Relaxed structures: I4/mmm Gd2BiO2(001) on Fm-3m NdTe(100)

5 cells of Gd2BiO2(001) on 4 of NdTe(100), with [120] along [011]; the film is strained by +3.3% and +3.3% in the plane and −1.6% along its normal. The learned potential PET-MAD placed the film on the substrate, for up to three pairs of terminations. DFT then relaxed up to 6 Å on each side of the interface, with the rest of the substrate held and the rest of the film rigid, and the same atoms of each slab alone.

The interface (10 Bi, 20 Gd, 16 Nd, 20 O and 16 Te atoms), relaxed in r2SCAN+rVV10:
82
Lattice="8.9645 0 0 0 8.9645 0 0 0 38.4" pbc="T T F"
Te 0.004 -0.001 7.279
Te 4.486 -0.001 7.279
Te 0.004 4.481 7.279
Te 4.486 4.481 7.279
Nd 2.246 2.242 7.733
Nd 6.728 2.242 7.733
Nd 2.246 6.724 7.733
Nd 6.728 6.724 7.733
Nd 0 4.479 10.646
Nd 4.482 4.479 10.646
Nd 0 8.961 10.646
Nd 4.482 8.961 10.646
Te 2.242 2.238 10.827
Te 6.725 2.238 10.827
Te 2.242 6.72 10.827
Te 6.725 6.72 10.827
Nd 2.249 2.266 13.89
Nd 6.717 2.255 13.913
Te 0.003 4.478 13.941
Te 4.49 4.481 13.939
Nd 2.252 6.699 13.907
Nd 6.726 6.694 13.904
Te 0.006 8.963 13.987
Te 4.488 8.96 14.036
Te 2.226 2.367 16.993
Te 6.796 6.586 17.038
Te 2.261 6.697 17.044
Te 6.689 2.264 17.064
Nd 8.962 0.013 17.354
Nd 4.479 0.002 17.63
Nd 0.033 4.405 18.287
Nd 4.472 4.559 18.475
Bi 0.62 0.363 20.391
Bi 3.702 1.539 20.438
Bi 5.422 7.754 20.406
Bi 6.857 4.046 20.575
Bi 2.093 5.084 20.586
Gd 8.156 6.374 22.65
Gd 6.344 1.038 22.71
Gd 1.003 2.797 22.698
Gd 4.555 4.606 22.746
Gd 2.803 8.177 22.724
O 0.98 7.274 23.75
O 7.279 8.191 23.723
O 4.592 0.127 23.831
O 1.897 1.002 23.807
O 8.156 1.916 23.763
O 5.46 2.812 23.814
O 2.771 3.681 23.833
O 0.08 4.607 23.759
O 6.382 5.529 23.795
O 3.687 6.398 23.823
Gd 0.089 0.108 24.817
Gd 7.269 3.714 24.833
Gd 1.866 5.496 24.839
Gd 3.673 1.904 24.883
Gd 5.5 7.302 24.855
Bi 6.372 1.016 27.043
Bi 0.994 2.809 27.043
Bi 4.579 4.602 27.043
Bi 8.165 6.395 27.043
Bi 2.787 8.188 27.043
Gd 0.1 0.116 29.007
Gd 3.686 1.909 29.007
Gd 7.272 3.702 29.007
Gd 1.893 5.495 29.007
Gd 5.479 7.288 29.007
O 4.584 0.118 30.225
O 1.896 1.015 30.224
O 8.17 1.911 30.225
O 5.482 2.808 30.224
O 2.791 3.703 30.225
O 0.103 4.601 30.224
O 6.377 5.496 30.225
O 3.689 6.394 30.224
O 0.998 7.289 30.225
O 7.275 8.187 30.224
Gd 6.377 1.015 31.069
Gd 0.999 2.808 31.069
Gd 4.585 4.601 31.069
Gd 8.17 6.394 31.069
Gd 2.792 8.187 31.069

The strained slab of I4/mmm Gd2BiO2(001) alone (10 Bi, 20 Gd and 20 O atoms), relaxed in r2SCAN+rVV10:
50
Lattice="8.9645 0 0 0 8.9645 0 0 0 24" pbc="T T F"
Bi 2.748 2.258 6.457
Bi 7.522 4.113 6.584
Bi 1.466 5.047 6.565
Bi 5.912 6.667 6.673
Bi 0.401 0.344 6.76
Gd 6.539 0.99 8.989
Gd 4.62 4.632 9.031
Gd 2.735 8.215 9.015
Gd 8.191 6.372 9.124
Gd 1.012 2.809 9.188
O 4.635 0.132 9.951
O 5.547 2.79 9.999
O 3.692 6.406 10.059
O 1.048 7.293 10.146
O 7.312 8.204 10.14
O 1.95 0.991 10.198
O 8.172 1.89 10.2
O 2.851 3.712 10.163
O 0.111 4.608 10.232
O 6.377 5.493 10.186
Gd 3.788 1.898 11.143
Gd 5.47 7.327 11.14
Gd 0.141 0.1 11.248
Gd 7.259 3.694 11.235
Gd 1.95 5.506 11.226
Bi 6.399 1.022 13.365
Bi 1.02 2.814 13.365
Bi 4.606 4.607 13.365
Bi 8.192 6.4 13.365
Bi 2.813 8.193 13.365
Gd 0.127 0.122 15.33
Gd 3.713 1.915 15.33
Gd 7.298 3.708 15.33
Gd 1.92 5.501 15.33
Gd 5.506 7.294 15.33
O 4.611 0.123 16.547
O 1.923 1.021 16.547
O 8.197 1.916 16.547
O 5.509 2.813 16.547
O 2.818 3.709 16.547
O 0.13 4.606 16.547
O 6.404 5.502 16.547
O 3.716 6.399 16.547
O 1.025 7.295 16.547
O 7.302 8.192 16.547
Gd 6.404 1.021 17.391
Gd 1.025 2.814 17.391
Gd 4.611 4.606 17.391
Gd 8.197 6.399 17.391
Gd 2.818 8.192 17.391

The interface (10 Bi, 20 Gd, 16 Nd, 20 O and 16 Te atoms), relaxed in r2SCAN+rVV10:
82
Lattice="8.9645 0 0 0 8.9645 0 0 0 38.4" pbc="T T F"
Te 0.004 -0.001 7.272
Te 4.486 -0.001 7.272
Te 0.004 4.481 7.272
Te 4.486 4.481 7.272
Nd 2.246 2.242 7.726
Nd 6.728 2.242 7.726
Nd 2.246 6.724 7.726
Nd 6.728 6.724 7.726
Nd 0 4.479 10.639
Nd 4.482 4.479 10.639
Nd 0 8.961 10.639
Nd 4.482 8.961 10.639
Te 2.242 2.238 10.819
Te 6.725 2.238 10.819
Te 2.242 6.72 10.819
Te 6.725 6.72 10.819
Te 4.513 4.505 13.763
Te 8.945 4.515 13.764
Te 4.5 8.939 13.763
Te 8.936 8.95 13.764
Nd 2.241 2.246 14.078
Nd 6.723 2.245 14.31
Nd 2.241 6.727 14.31
Nd 6.724 6.728 14.469
Nd 4.535 0.046 16.789
Nd 4.44 4.541 16.788
Nd 8.918 4.452 16.791
Nd 0.034 8.924 16.792
Te 2.242 2.246 17.25
Te 6.72 2.254 17.597
Te 2.24 6.735 17.597
Te 6.723 6.729 17.808
Gd 7.577 0.498 20.329
Gd 2.23 2.279 20.329
Gd 5.852 4.058 20.326
Gd 0.449 5.898 20.326
Gd 4.009 7.623 20.329
O 3.119 0.471 21.275
O 0.423 1.39 21.277
O 6.713 2.279 21.327
O 4.039 3.167 21.273
O 1.341 4.087 21.275
O 7.629 4.975 21.289
O 4.927 5.844 21.286
O 2.23 6.76 21.327
O 8.498 7.676 21.29
O 5.797 8.546 21.287
Gd 4.908 1.374 22.451
Gd 8.518 3.184 22.453
Gd 3.136 4.955 22.451
Gd 6.712 6.76 22.451
Gd 1.326 8.565 22.453
Bi 7.609 0.486 24.542
Bi 2.23 2.279 24.542
Bi 5.816 4.072 24.542
Bi 0.437 5.864 24.542
Bi 4.023 7.657 24.542
Gd 4.912 1.379 26.712
Gd 8.498 3.172 26.712
Gd 3.119 4.965 26.712
Gd 6.705 6.757 26.712
Gd 1.326 8.55 26.712
O 3.123 0.481 27.743
O 0.432 1.377 27.744
O 6.708 2.274 27.743
O 4.018 3.17 27.744
O 1.33 4.067 27.743
O 7.604 4.963 27.744
O 4.915 5.86 27.743
O 2.225 6.756 27.744
O 8.501 7.653 27.743
O 5.811 8.549 27.744
Gd 7.603 0.48 28.782
Gd 2.224 2.273 28.782
Gd 5.81 4.066 28.782
Gd 0.431 5.859 28.782
Gd 4.017 7.652 28.782
Bi 4.916 1.391 31.211
Bi 8.501 3.184 31.211
Bi 3.123 4.977 31.211
Bi 6.708 6.77 31.211
Bi 1.33 8.563 31.211

The strained slab of I4/mmm Gd2BiO2(001) alone (10 Bi, 20 Gd and 20 O atoms), relaxed in r2SCAN+rVV10:
50
Lattice="8.9645 0 0 0 8.9645 0 0 0 24" pbc="T T F"
Gd 7.608 0.497 6.551
Gd 2.229 2.289 6.551
Gd 5.815 4.082 6.551
Gd 0.436 5.875 6.551
Gd 4.022 7.668 6.551
O 3.126 0.496 7.452
O 0.436 1.393 7.452
O 6.711 2.289 7.452
O 4.022 3.186 7.452
O 1.333 4.082 7.452
O 7.608 4.979 7.452
O 4.918 5.875 7.452
O 2.229 6.772 7.452
O 8.504 7.668 7.452
O 5.815 8.565 7.452
Gd 4.918 1.393 8.667
Gd 8.504 3.186 8.667
Gd 3.126 4.979 8.667
Gd 6.711 6.772 8.667
Gd 1.333 8.565 8.667
Bi 7.606 0.497 10.674
Bi 2.228 2.29 10.674
Bi 5.813 4.083 10.674
Bi 0.435 5.876 10.674
Bi 4.021 7.669 10.674
Gd 4.91 1.39 12.844
Gd 8.496 3.183 12.844
Gd 3.117 4.976 12.844
Gd 6.703 6.769 12.844
Gd 1.324 8.562 12.844
O 3.12 0.492 13.876
O 0.43 1.389 13.877
O 6.706 2.285 13.876
O 4.015 3.182 13.877
O 1.327 4.078 13.876
O 7.601 4.974 13.877
O 4.913 5.871 13.876
O 2.223 6.767 13.877
O 8.499 7.664 13.876
O 5.808 8.56 13.877
Gd 7.6 0.491 14.914
Gd 2.222 2.284 14.914
Gd 5.807 4.077 14.914
Gd 0.429 5.87 14.914
Gd 4.014 7.663 14.914
Bi 4.913 1.402 17.343
Bi 8.499 3.195 17.343
Bi 3.12 4.988 17.343
Bi 6.706 6.781 17.343
Bi 1.327 8.574 17.343
